Crystal record: Ta2V3 (Fmmm)

Ta2V3 was built from Ta2Nb3 (Fmmm; itself a constructed crystal) by replacing Nb by V.

We optimised the atoms and lattice with plane-wave r2SCAN, keeping the symmetry. For comparison we relaxed it with the hybrid HSE06, PBEsol and the machine-learned potential MACE-MPA-0.

Computing times, on virtual CPUs of a shared AMD EPYC server
Method | k-points | One run
r2SCAN | 14×14×14 | 2.3 min on 1 CPU
PBEsol | 14×14×14 | 64 s on 1 CPU
HSE06 | 11×11×11 | 40 s on 12 CPUs
MACE-MPA-0 | n/a | under 1 s on 1 CPU
One run is the wall time to compute the 5-atom cell from scratch, at fixed geometry with those k-points, plus any analysis of its bands, orbitals and charges, which differs between methods.

HSE06 tends to make a metal's bands too wide and its moments too large, so a GGA is often nearer to measurement. The density of states is a broadened average over interpolated bands, and can be 20% or more from the value at the Fermi level itself.

The crystal is orthorhombic (Fmmm). Its primitive cell in extended XYZ format, in Å:
5
Lattice="1.5865 2.2722 0 -1.5865 2.2722 0 1.5865 0 10.5838" pbc="T T T"
V 0 0 0
V 1.586 2.272 8.703
V 0 2.272 1.881
Ta 1.586 2.272 4.062
Ta 0 2.272 6.522

Property | r2SCAN | HSE06 | PBEsol | MACE-MPA-0
Formation energy (eV/atom) | 0.047 | 0.032 | 0.050 | 0.046
Volume per atom (Å³) | 15.26 | 15.18 | 14.93 | 15.59
Bulk modulus (GPa) | n/a | n/a | 197 | 196
Density of states at E_F (states/eV per atom) | 1.31 | 0.97 | 1.35 | n/a
Shear modulus (GPa) | n/a | n/a | 28 | 56
Debye temperature from elasticity (K) | n/a | n/a | 217 | 304
Highest phonon at Γ (cm⁻¹) | 250 | 271 | 248 | 265

It has no band gap in r2SCAN, and the states at the Fermi level are mainly V d and Ta d. It has none in HSE06 either.

At 0 K, r2SCAN finds no imaginary vibration at the zone centre. In r2SCAN it is unstable against its elements.